Relaxed structures from a DFT study of interstitial Mo in GaAl7N8 (Cm)

They can include metastable forms and reference structures, such as a clean host or a free molecule. Learned potentials proposed many of the starting structures, and made any amorphous part.

A periodic cell (Al56Ga8MoN64, charge +2, atomic moments summing to 1.7 μB), relaxed in r2SCAN:
129
Lattice="-10.0192 -6.2314 0.0014 10.0192 -6.2314 -0.0014 -0.0004 -6.2314 10.7936" pbc="T T T"
N -1.922 -9.347 0.002
Al -0.008 -9.347 0.001
N -2.165 -3.116 0.042
Al -2.526 -10.882 0.91
N 0.603 -10.866 0.935
Al 2.501 -10.89 0.913
N -4.445 -7.766 0.925
Al -2.526 -7.813 0.91
N 0.603 -7.828 0.935
Al 2.501 -7.805 0.913
N 5.538 -7.729 0.936
Al 7.373 -7.695 0.865
Al -2.646 -4.768 0.866
N -4.482 -4.733 0.937
N 5.574 -4.696 0.923
Al -7.432 -7.694 0.966
Al 2.587 -4.769 0.965
N 0.677 -4.714 0.974
N 0.677 -1.517 0.973
Mo -0.789 -3.116 1.571
Al -4.994 -10.909 2.729
N -1.909 -10.893 2.701
Al -0.008 -10.858 2.71
N 3.107 -10.895 2.709
Al 4.991 -10.907 2.717
N -6.903 -7.768 2.743
Al -4.995 -7.785 2.73
N -1.909 -7.802 2.701
Al -0.007 -7.837 2.711
N 3.107 -7.799 2.708
Al 4.991 -7.788 2.717
N 8.147 -7.755 2.685
N -1.872 -4.708 2.687
N 3.117 -4.695 2.742
Al 0.127 -13.803 2.82
Al 0.127 -4.892 2.82
N 0.597 -3.116 3.491
Al -2.493 -12.439 3.611
Al 2.546 -12.417 3.639
Al -7.482 -9.347 3.608
N -4.42 -9.347 3.61
Al -2.516 -9.347 3.614
N 0.623 -9.347 3.585
Al 2.513 -9.347 3.613
N 5.606 -9.347 3.592
Al 7.482 -9.347 3.623
Al -2.493 -6.255 3.611
Al 2.547 -6.277 3.638
N -4.38 -6.224 3.569
N 5.64 -6.238 3.568
N 0.648 -12.34 3.685
N 0.649 -6.355 3.685
Ga -4.995 -12.459 5.417
N -1.895 -12.455 5.402
N 3.077 -12.464 5.417
N -6.924 -9.347 5.4
Al -5.008 -9.347 5.412
N -1.95 -9.347 5.406
Ga 0.002 -9.347 5.421
N 3.115 -9.347 5.407
Al 5.021 -9.347 5.403
N 8.074 -9.347 5.387
Ga 10.012 -9.347 5.399
Ga -4.995 -6.234 5.417
N -1.894 -6.24 5.402
N 3.077 -6.23 5.417
Al 0.004 -12.43 5.455
Al 0.004 -6.264 5.455
Al -2.49 -14.015 6.301
N 0.613 -13.989 6.313
Al 2.511 -14.023 6.31
Al -7.509 -10.902 6.311
N -4.392 -10.868 6.33
Al -2.501 -10.899 6.318
N 0.63 -10.927 6.349
Al 2.52 -10.907 6.301
N 5.646 -10.869 6.312
Al 7.53 -10.911 6.299
N -4.392 -7.825 6.329
Al -2.501 -7.795 6.317
N 0.63 -7.767 6.349
Al 2.519 -7.787 6.301
N 5.646 -7.825 6.312
N 0.613 -4.705 6.312
Al -0.001 -17.133 8.099
Al -4.975 -14.002 8.084
N -1.903 -14.02 8.095
Al -0.001 -14.024 8.1
N 3.102 -14.029 8.1
Al 5 -14.027 8.099
N -6.918 -10.898 8.101
Al -5.02 -10.899 8.101
N -1.888 -10.899 8.114
Al 0.004 -10.906 8.108
N 3.156 -10.935 8.079
Al 5.044 -10.924 8.083
N 8.117 -10.906 8.094
N -1.889 -7.796 8.114
Al 0.004 -7.788 8.108
N 3.156 -7.76 8.08
Al 2.615 -9.347 8.844
N 0.708 -9.347 8.896
Al -2.497 -15.579 8.993
N 0.582 -15.578 8.999
Al 2.488 -15.579 8.993
Al -7.503 -12.453 8.986
N -4.412 -12.454 8.997
Al -2.514 -12.463 8.978
N 0.619 -12.462 8.966
Al 2.516 -12.473 8.985
N 5.607 -12.472 8.995
Al 7.506 -12.463 8.976
N -4.409 -9.347 8.955
Al -2.514 -9.347 8.998
N 5.604 -9.347 8.963
N 0.619 -6.232 8.966
Al 0.861 -9.347 10.685
Ga -0.028 -18.663 10.786
N 3.039 -15.579 10.792
Ga 4.993 -15.578 10.787
Al -5.034 -12.468 10.776
N -1.978 -12.491 10.786
Ga -0.028 -12.493 10.786
N 3.097 -12.484 10.786
Al 4.985 -12.457 10.775
N -6.923 -12.442 10.788
N 8.041 -12.435 10.785
N 2.886 -9.348 10.787
Ga 4.99 -9.347 10.786

A periodic cell (Al56Ga8MoN64), relaxed in r2SCAN:
129
Lattice="-10.0192 -6.2314 0.0014 10.0192 -6.2314 -0.0014 -0.0004 -6.2314 10.7936" pbc="T T T"
N -1.88 -9.352 0
N -6.88 -6.239 0.006
N 3.111 -6.226 -0.001
Al 0.011 -3.107 0.002
N 3.081 -3.11 0.004
Ga -0.006 -0.012 0
Al -2.484 -10.906 0.892
N 0.626 -10.903 0.886
Al 2.515 -10.936 0.875
Al -7.49 -7.785 0.908
N -4.367 -7.757 0.92
Al -2.473 -7.792 0.896
N 0.61 -7.808 0.895
Al 2.489 -7.786 0.894
N 5.616 -7.757 0.922
Al 7.51 -7.793 0.903
N -4.36 -4.704 0.9
Al -2.479 -4.665 0.89
Al 2.517 -4.654 0.875
N 5.651 -4.707 0.904
N 0.628 -4.62 0.904
N 0.631 -1.592 0.925
N 3.223 -11.051 2.623
N 3.198 -4.56 2.633
Al 0.001 -10.962 2.652
Al -4.94 -10.874 2.681
N -1.902 -10.917 2.691
N -6.873 -7.789 2.695
Al -4.975 -7.788 2.699
N -1.883 -7.798 2.692
Al -0.002 -7.807 2.684
N 3.094 -7.783 2.691
Al 5.005 -7.786 2.697
N 8.116 -7.793 2.695
Al -4.923 -4.719 2.678
N -1.906 -4.653 2.691
Al -0.006 -4.621 2.672
Al 0 -1.56 2.692
N 0.748 -9.49 3.339
Al 2.65 -9.566 3.45
N 0.633 -6.088 3.516
Al 2.571 -6.016 3.477
N 0.637 -3.089 3.55
Al -2.493 -12.467 3.593
N 0.604 -12.489 3.585
Al 2.508 -12.505 3.586
N 5.586 -9.354 3.59
Al -7.488 -9.308 3.594
N -4.38 -9.338 3.603
Al -2.483 -9.347 3.59
Al 7.5 -9.342 3.588
N -4.335 -6.25 3.57
Al -2.444 -6.236 3.598
N 5.622 -6.227 3.554
Mo 1.619 -7.816 4.513
Ga -0.001 -15.566 5.382
Ga -5.011 -12.459 5.396
N -1.905 -12.463 5.391
Al 0.007 -12.452 5.384
N 3.058 -12.463 5.389
N -1.962 -9.351 5.4
N 3.109 -9.365 5.411
Al 5.015 -9.351 5.401
N -6.903 -9.342 5.395
Al -4.992 -9.343 5.396
Ga -0.031 -9.313 5.379
N 8.058 -9.341 5.386
Ga -5.002 -6.231 5.392
N -1.897 -6.229 5.408
Al -0.008 -6.226 5.417
N 3.04 -6.215 5.4
Al -2.497 -14.015 6.301
N 0.617 -13.975 6.311
Al 2.51 -14.02 6.301
Al -7.53 -10.886 6.311
N -4.394 -10.874 6.319
Al -2.497 -10.913 6.306
N 0.601 -10.922 6.306
Al 2.491 -10.905 6.303
N 5.63 -10.872 6.318
Al 7.526 -10.902 6.304
N -4.386 -7.82 6.323
Al -2.492 -7.782 6.311
N 5.617 -7.82 6.328
N 0.606 -4.675 6.318
N 0.735 -7.642 6.541
Al 2.635 -7.767 6.562
Al -4.922 -14.023 8.145
N -1.89 -14.014 8.093
Al 0.013 -14.012 8.09
N 3.115 -14.024 8.095
Al -10.004 -10.911 8.101
N -6.901 -10.903 8.102
Al -4.999 -10.903 8.1
N -1.887 -10.897 8.095
Al 0.012 -10.888 8.09
N 3.117 -10.897 8.099
Al 5.02 -10.902 8.096
N 8.134 -10.916 8.095
Al -5.005 -7.79 8.097
N -1.9 -7.784 8.111
Al 0.001 -7.774 8.168
N 3.224 -7.795 8.255
N 0.632 -12.451 8.942
Al -2.455 -15.587 8.994
N 0.598 -15.572 8.986
Al 2.499 -15.576 8.987
Al -2.482 -12.451 8.99
Al 2.525 -12.461 8.989
N 5.602 -12.463 8.99
Al 7.505 -12.461 8.989
Al -7.488 -12.448 9.031
N -4.376 -12.445 9
Al 2.51 -9.361 9.025
N 5.677 -9.366 8.964
N -4.382 -9.345 8.955
Al -2.487 -9.344 8.995
N 0.61 -9.348 9.017
N 0.64 -6.215 8.994
Ga -4.991 -15.576 10.791
Al 0.025 -15.584 10.792
N 3.054 -15.585 10.791
Al -4.979 -12.464 10.793
N -1.936 -12.458 10.787
Al 5.017 -12.461 10.789
N 8.061 -12.472 10.787
Ga 0.013 -12.449 10.783
Ga -5.011 -9.35 10.79
N -1.894 -9.337 10.792

A periodic cell (Al56Ga8MoN64, charge -2), relaxed in r2SCAN:
129
Lattice="-10.0192 -6.2314 0.0014 10.0192 -6.2314 -0.0014 -0.0004 -6.2314 10.7936" pbc="T T T"
Al 0.024 -9.348 0.033
N 3.063 -9.346 0.002
Ga 5.004 -9.32 -0.001
N -6.82 -6.243 0.005
Al -4.761 -6.242 0.012
N 3.126 -6.241 0.021
Al 5.023 -6.238 0.01
Al -2.477 -10.92 0.904
N 0.649 -10.916 0.929
Al 2.561 -10.935 0.903
Al -2.571 -7.873 0.899
Al -7.473 -7.788 0.893
Al 2.463 -7.794 0.92
Al 7.525 -7.774 0.907
N 5.633 -7.739 0.94
Al 2.528 -4.678 0.931
N 5.648 -4.729 0.933
Al -2.544 -4.629 0.878
N 0.635 -1.607 0.905
N -4.45 -7.86 0.979
N -4.432 -4.626 0.97
N 0.65 -7.992 1.069
N 0.716 -4.504 1.086
Mo -0.779 -6.266 1.625
Al -4.98 -10.92 2.714
N -1.874 -10.928 2.703
Al 0.038 -10.95 2.704
N 3.135 -10.928 2.721
Al 5.023 -10.896 2.717
N -1.861 -7.907 2.748
Al -9.984 -7.777 2.686
N -6.898 -7.786 2.717
Al -5.011 -7.81 2.723
N 3.13 -7.802 2.725
Al 5.02 -7.789 2.708
N 8.145 -7.783 2.7
N 3.155 -4.683 2.734
Al 0.101 -8.036 2.821
N -1.862 -4.575 2.755
Al 0.086 -4.475 2.821
Al -2.462 -12.475 3.599
N 0.61 -12.48 3.616
Al 2.506 -12.472 3.609
N -4.409 -9.368 3.62
Al -2.508 -9.385 3.599
Al 2.58 -9.383 3.629
Al -7.446 -9.335 3.62
N 5.608 -9.334 3.625
Al 7.511 -9.318 3.606
N 0.591 -6.25 3.578
N -4.368 -6.239 3.551
Al -2.477 -6.238 3.567
Al 2.504 -6.242 3.583
N 5.663 -6.243 3.569
N 0.707 -9.493 3.68
N 0.699 -3.009 3.658
Ga 0.003 -15.556 5.436
N -1.888 -12.461 5.394
Al 0.027 -12.461 5.423
N 3.072 -12.465 5.413
N 3.14 -9.356 5.432
N -6.889 -9.343 5.419
Al -4.996 -9.345 5.407
N -1.947 -9.348 5.384
Al 5.037 -9.347 5.42
N 8.073 -9.332 5.407
Ga -4.991 -6.229 5.394
N -1.891 -6.227 5.386
Al 0.006 -6.232 5.38
N 3.049 -6.236 5.391
Ga 5.003 -6.239 5.393
Ga 0.001 -9.384 5.459
Al -2.479 -14.004 6.315
N 0.636 -14 6.318
Al 2.524 -14.024 6.33
Al -7.5 -10.901 6.309
N -4.411 -10.875 6.295
Al -2.523 -10.899 6.262
Al 2.513 -10.91 6.341
N 5.658 -10.878 6.318
Al 7.545 -10.907 6.294
N -4.365 -7.817 6.312
Al -2.476 -7.785 6.288
Al 2.517 -7.795 6.309
N 5.649 -7.819 6.316
N 0.623 -7.746 6.296
N 0.622 -4.71 6.312
N 0.626 -10.941 6.352
N -1.948 -10.86 8.001
N 3.196 -14.055 8.094
Al -4.997 -14.014 8.091
N -1.86 -13.999 8.094
Al 0.048 -14.03 8.095
Al -9.987 -10.904 8.107
N -6.906 -10.89 8.094
Al -5.008 -10.891 8.084
Al -0.016 -10.887 8.148
N 3.186 -10.89 8.105
Al 5.06 -10.891 8.098
N 8.147 -10.904 8.088
Al -4.956 -7.8 8.095
N -1.873 -7.764 8.08
N 3.138 -7.789 8.084
Al 0.037 -7.75 8.083
N 0.835 -12.523 8.718
N -4.448 -12.45 8.914
Al -2.529 -12.414 8.94
N 0.659 -9.261 8.928
Al -2.453 -15.56 8.993
N 0.61 -15.588 9.002
Al 2.516 -15.572 9.001
Al -7.436 -12.462 9.016
Al 2.62 -12.482 8.979
N 5.627 -12.459 8.996
Al 7.532 -12.457 8.988
N -4.368 -9.345 8.956
Al -2.473 -9.341 8.979
Al 2.525 -9.338 8.978
N 5.671 -9.335 8.952
N 0.666 -6.212 8.955
Ga -0.171 -11.902 10.266
Al -0.014 -9.418 10.736
N -1.893 -15.619 10.786
N -2.521 -12.508 10.765
N 8.087 -12.462 10.782
N 3.074 -9.364 10.78
Ga 5.004 -9.384 10.785
N -1.94 -9.286 10.785
Ga 0.032 -6.255 10.791

A periodic cell (Al56Ga8MoN64, charge -1, atomic moments summing to 0.6 μB), relaxed in r2SCAN:
129
Lattice="-10.0192 -6.2314 0.0014 10.0192 -6.2314 -0.0014 -0.0004 -6.2314 10.7936" pbc="T T T"
Al 0.014 -9.346 0.035
N 3.058 -9.338 0.003
Ga 4.996 -9.321 0.006
Ga -9.998 -6.236 0.003
N -6.835 -6.232 0.012
Al -4.815 -6.235 0.015
N 3.111 -6.231 0.016
Al 5.02 -6.234 0.017
N 8.08 -6.232 -0.002
N -1.915 -3.077 0.001
Ga 5.002 -3.143 -0.001
Al -2.487 -10.916 0.912
N 0.643 -10.902 0.931
Al 2.551 -10.921 0.907
Al -2.577 -7.862 0.893
Al -7.469 -7.775 0.904
Al 2.472 -7.79 0.926
Al 7.526 -7.778 0.914
N 5.634 -7.742 0.94
Al 2.538 -4.665 0.939
N 5.638 -4.721 0.938
Al -2.562 -4.628 0.888
N 0.64 -1.578 0.921
N -4.451 -7.837 0.978
N -4.44 -4.634 0.972
N 0.65 -7.975 1.057
N 0.707 -4.485 1.061
Mo -0.776 -6.245 1.63
Al 0.031 -13.992 2.698
Al -4.985 -10.913 2.72
N -1.877 -10.919 2.709
Al 0.032 -10.942 2.705
N 3.13 -10.92 2.721
Al 5.016 -10.894 2.726
N -1.865 -7.881 2.749
N -6.895 -7.778 2.721
Al -5.009 -7.802 2.73
N 3.128 -7.792 2.727
Al 5.02 -7.783 2.713
N 8.144 -7.779 2.707
N 3.144 -4.674 2.738
Al 0.105 -8.025 2.817
N -1.87 -4.583 2.759
Al 0.086 -4.465 2.826
Al -2.468 -12.467 3.607
N 0.612 -12.469 3.619
Al 2.509 -12.463 3.61
N -4.409 -9.361 3.625
Al -2.508 -9.378 3.608
Al 2.58 -9.374 3.63
Al -7.443 -9.325 3.628
N 5.606 -9.332 3.624
Al 7.507 -9.314 3.612
N -4.373 -6.233 3.564
Al -2.492 -6.232 3.595
N 0.586 -6.239 3.577
Al 2.506 -6.235 3.592
N 5.657 -6.235 3.575
N 0.703 -9.483 3.675
N 0.698 -2.998 3.659
Ga 0.002 -15.556 5.441
N -1.885 -12.46 5.405
Al 0.027 -12.46 5.415
N 3.072 -12.46 5.412
N -1.948 -9.351 5.402
Ga 0 -9.367 5.449
N -6.885 -9.343 5.426
Al -4.99 -9.345 5.416
N 3.139 -9.347 5.43
Al 5.036 -9.342 5.419
N 8.072 -9.332 5.411
Ga -4.994 -6.227 5.407
N -1.894 -6.228 5.398
Al 0.003 -6.229 5.39
N 3.05 -6.23 5.399
Ga 5.006 -6.232 5.401
Al -2.489 -14.006 6.314
N 0.64 -13.992 6.32
Al 2.53 -14.021 6.323
Al -7.505 -10.898 6.313
N -4.398 -10.872 6.316
Al -2.51 -10.907 6.29
N 0.636 -10.932 6.329
Al 2.526 -10.9 6.327
N 5.654 -10.872 6.325
Al 7.542 -10.905 6.304
N -4.367 -7.817 6.323
Al -2.479 -7.784 6.303
Al 2.514 -7.791 6.311
N 5.64 -7.816 6.324
N 0.62 -7.746 6.313
N 0.619 -4.707 6.32
N -1.869 -14.005 8.097
Al 0.03 -14.037 8.083
N 3.174 -14.047 8.099
Al -9.994 -10.905 8.113
N -6.914 -10.889 8.101
Al -5.021 -10.891 8.092
N -1.911 -10.893 8.055
Al 0.001 -10.876 8.088
N 3.171 -10.883 8.103
Al 5.053 -10.891 8.104
N 8.14 -10.905 8.098
Al -4.966 -7.8 8.104
N -1.879 -7.776 8.097
Al 0.027 -7.761 8.099
N 3.117 -7.791 8.094
Al 5.004 -7.79 8.092
N 0.802 -12.488 8.716
N -4.467 -12.456 8.927
Al -2.567 -12.447 8.942
Al -2.464 -15.567 8.998
N 0.6 -15.577 9.005
Al 2.505 -15.571 9.005
Al -7.45 -12.458 9.021
Al 2.627 -12.47 8.972
N 5.618 -12.46 9.004
Al 7.526 -12.459 8.997
N -4.367 -9.351 8.965
Al -2.473 -9.348 8.994
N 0.627 -9.305 8.969
Al 2.516 -9.341 8.992
N 5.66 -9.334 8.96
N 0.657 -6.219 8.962
Ga -0.04 -12.033 10.318
N -1.901 -15.612 10.793
N -2.477 -12.491 10.756
Al 0.001 -9.352 10.787
N 3.067 -9.353 10.789

A periodic cell (Al56Ga8MoN64, charge +1, atomic moments summing to 0.9 μB), relaxed in r2SCAN:
129
Lattice="-10.0192 -6.2314 0.0014 10.0192 -6.2314 -0.0014 -0.0004 -6.2314 10.7936" pbc="T T T"
N -1.918 -9.347 0.006
Al -0.003 -9.347 0.004
N 3.057 -9.347 -0.001
Ga 4.984 -3.116 -0.001
Al -2.52 -10.888 0.912
N 0.612 -10.862 0.935
Al 2.513 -10.889 0.912
N -4.438 -7.767 0.927
Al -2.52 -7.806 0.912
N 0.612 -7.832 0.934
Al 2.513 -7.806 0.912
N 5.56 -7.726 0.941
Al 7.421 -7.732 0.859
N -4.459 -4.736 0.943
Al -2.599 -4.731 0.86
N 5.581 -4.695 0.926
Al -7.445 -7.698 0.961
Al 2.575 -4.766 0.96
N 0.686 -4.729 0.961
N 0.685 -1.502 0.959
Mo -0.809 -3.116 1.636
Al -4.996 -10.908 2.728
N -1.907 -10.89 2.705
Al -0.004 -10.864 2.709
N 3.114 -10.898 2.71
Al 5.005 -10.91 2.716
N -6.899 -7.773 2.74
Al -4.997 -7.787 2.729
N -1.906 -7.805 2.705
Al -0.003 -7.831 2.709
N 3.114 -7.797 2.71
Al 5.005 -7.785 2.716
N 8.117 -7.732 2.72
N -1.903 -4.732 2.721
N 3.121 -4.691 2.739
Al 0.106 -13.827 2.813
Al 0.105 -4.868 2.814
N 0.611 -3.116 3.532
Al -2.499 -12.439 3.613
Al 2.542 -12.424 3.632
Al -7.49 -9.347 3.611
N -4.419 -9.347 3.612
Al -2.515 -9.347 3.611
N 0.628 -9.347 3.583
Al 2.52 -9.347 3.611
N 5.601 -9.347 3.601
Al 7.483 -9.347 3.627
Al -2.499 -6.256 3.613
Al 2.542 -6.271 3.632
N -4.388 -6.233 3.578
N 5.631 -6.23 3.576
N 0.645 -12.352 3.677
N 0.645 -6.343 3.677
Ga -5.001 -12.459 5.417
N -1.899 -12.451 5.409
N 3.07 -12.464 5.417
Ga 5.018 -12.466 5.416
Al 0.001 -12.435 5.447
N -6.923 -9.347 5.406
Al -5.01 -9.347 5.413
N -1.953 -9.347 5.404
Ga 0.001 -9.347 5.417
N 3.114 -9.347 5.41
Al 5.02 -9.347 5.406
N 8.069 -9.347 5.401
Ga 10.009 -9.347 5.402
Al 0.001 -6.26 5.447
N -1.899 -6.243 5.409
N 3.07 -6.23 5.417
Al -2.491 -14.013 6.304
N 0.609 -13.986 6.32
Al 2.504 -14.023 6.311
Al -7.515 -10.902 6.312
N -4.395 -10.869 6.329
Al -2.504 -10.9 6.316
N 0.627 -10.928 6.344
Al 2.516 -10.907 6.303
N 5.642 -10.87 6.317
Al 7.529 -10.913 6.303
N -4.395 -7.825 6.329
Al -2.504 -7.794 6.316
N 0.627 -7.767 6.345
Al 2.516 -7.787 6.303
N 5.642 -7.823 6.317
N 0.609 -4.707 6.319
Al -0.002 -17.133 8.102
Al -4.977 -14.003 8.09
N -1.904 -14.02 8.101
Al -0.002 -14.024 8.103
N 3.098 -14.025 8.099
Al 4.995 -14.025 8.098
N -6.921 -10.901 8.1
Al -5.024 -10.9 8.1
N -1.892 -10.902 8.103
Al -0.001 -10.907 8.105
N 3.153 -10.931 8.083
Al 5.042 -10.923 8.089
N 8.115 -10.906 8.099
N -1.892 -7.793 8.103
Al -0.002 -7.787 8.105
N 3.153 -7.764 8.083
N -4.425 -9.347 8.937
N 0.7 -9.347 8.894
Al 2.603 -9.347 8.864
Al -2.496 -15.579 8.999
N 0.587 -15.578 9
Al 2.497 -15.579 8.998
Al -7.503 -12.455 8.99
N -4.412 -12.454 8.997
Al -2.511 -12.457 8.985
N 0.62 -12.462 8.96
Al 2.516 -12.47 8.989
N 5.608 -12.472 8.996
Al 7.509 -12.469 8.983
Al -2.526 -9.347 8.991
N 5.606 -9.347 8.967
N 0.62 -6.232 8.96
Al 0.787 -9.348 10.694
Ga -0.02 -18.667 10.787
Al -5.022 -12.462 10.784
N -1.97 -12.492 10.787
Ga -0.02 -12.49 10.787
N 3.107 -12.484 10.786
Al 4.998 -12.463 10.783
N -6.912 -12.442 10.788
N 8.05 -12.434 10.786
Ga -4.987 -9.347 10.792
N -2.213 -9.347 10.783
N 2.892 -9.348 10.789

A periodic cell (Al56Ga8MoN64, charge +3, atomic moments summing to 2.6 μB), relaxed in r2SCAN:
129
Lattice="-10.0192 -6.2314 0.0014 10.0192 -6.2314 -0.0014 -0.0004 -6.2314 10.7936" pbc="T T T"
N -1.931 -9.347 0.004
Al -0.016 -9.347 0
N -2.135 -3.116 0.045
Al 7.345 -7.692 0.844
Al -2.675 -4.771 0.845
Al -2.536 -10.882 0.907
N 0.591 -10.88 0.934
Al 2.489 -10.891 0.912
N -4.458 -7.764 0.924
Al -2.536 -7.812 0.907
N 0.591 -7.814 0.934
Al 2.489 -7.803 0.911
N 5.522 -7.735 0.931
N -4.497 -4.727 0.932
N 5.561 -4.698 0.922
Al -7.427 -7.7 0.968
Al 2.593 -4.763 0.967
N 0.64 -4.651 0.967
N 0.64 -1.58 0.967
Mo -0.805 -3.116 1.59
Al -4.999 -10.913 2.73
N -1.917 -10.904 2.697
Al -0.016 -10.859 2.708
N 3.097 -10.893 2.705
Al 4.975 -10.905 2.714
N -6.919 -7.766 2.745
Al -4.999 -7.782 2.73
N -1.917 -7.792 2.697
Al -0.016 -7.836 2.708
N 3.097 -7.802 2.705
Al 4.975 -7.79 2.714
N 8.162 -7.802 2.665
N -1.857 -4.661 2.667
N 3.101 -4.697 2.744
Al 0.172 -13.822 2.857
Al 0.172 -4.872 2.857
N 0.601 -3.116 3.509
Al -2.497 -12.443 3.61
Al 2.547 -12.408 3.643
Al -7.466 -9.347 3.621
N -4.43 -9.347 3.607
Al -2.523 -9.347 3.611
N 0.613 -9.347 3.578
Al 2.501 -9.347 3.612
N 5.588 -9.347 3.596
Al -2.497 -6.252 3.61
Al 2.548 -6.287 3.643
N -4.38 -6.215 3.563
N 5.639 -6.248 3.561
N 0.646 -12.336 3.684
Al 7.439 -9.347 3.67
N 0.646 -6.358 3.683
Ga -0.013 -15.579 5.428
Ga -4.997 -12.461 5.417
N -1.899 -12.462 5.395
N 3.075 -12.466 5.416
Ga 5.022 -12.464 5.416
N -6.925 -9.347 5.407
Al -5.008 -9.347 5.415
N -1.956 -9.347 5.401
Ga -0.004 -9.347 5.416
N 3.103 -9.347 5.406
Al 5.002 -9.347 5.412
N 8.07 -9.347 5.401
N -1.898 -6.232 5.395
N 3.075 -6.228 5.416
Al -0.001 -12.43 5.458
Al -0.001 -6.264 5.457
Al -2.498 -14.012 6.309
N 0.611 -13.986 6.316
Al 2.51 -14.022 6.314
Al -7.509 -10.903 6.315
N -4.394 -10.87 6.328
Al -2.506 -10.9 6.312
N 0.623 -10.927 6.343
Al 2.512 -10.91 6.296
N 5.641 -10.868 6.311
Al 7.521 -10.914 6.308
N -4.394 -7.823 6.328
Al -2.506 -7.794 6.312
N 0.623 -7.767 6.343
Al 2.512 -7.784 6.296
N 5.64 -7.826 6.311
N 0.611 -4.708 6.316
Al -0.007 -17.134 8.103
Al -4.979 -13.999 8.081
N -1.908 -14.018 8.098
Al -0.007 -14.023 8.104
N 3.098 -14.029 8.103
Al 4.996 -14.028 8.098
N -6.922 -10.897 8.104
Al -5.023 -10.898 8.099
N -1.893 -10.9 8.112
Al -0.003 -10.908 8.098
N 3.153 -10.941 8.072
Al 5.04 -10.927 8.08
N 8.111 -10.908 8.097
N -1.894 -7.795 8.111
Al -0.003 -7.786 8.098
N 3.153 -7.753 8.072
Al 2.626 -9.347 8.814
N 0.707 -9.347 8.879
Al -2.501 -15.579 8.992
N 0.573 -15.579 9
Al 2.477 -15.579 8.99
Al -7.51 -12.453 8.982
N -4.42 -12.453 8.998
Al -2.523 -12.463 8.973
N 0.613 -12.455 8.968
Al 2.51 -12.473 8.981
N 5.599 -12.473 8.997
Al 7.496 -12.463 8.972
N -4.408 -9.347 8.961
Al -2.516 -9.347 8.987
N 5.598 -9.347 8.958
N 0.613 -6.239 8.968
Al 0.92 -9.347 10.644
N 3.019 -15.579 10.791
Ga 4.963 -15.578 10.779
Al -5.049 -12.469 10.772
N -1.988 -12.486 10.787
Ga -0.042 -12.488 10.778
N 3.079 -12.477 10.788
Al 4.971 -12.456 10.771
N -6.94 -12.448 10.79
N 8.031 -12.441 10.786
Ga 9.977 -12.437 10.776
N 2.882 -9.347 10.776
Ga 4.997 -9.347 10.779
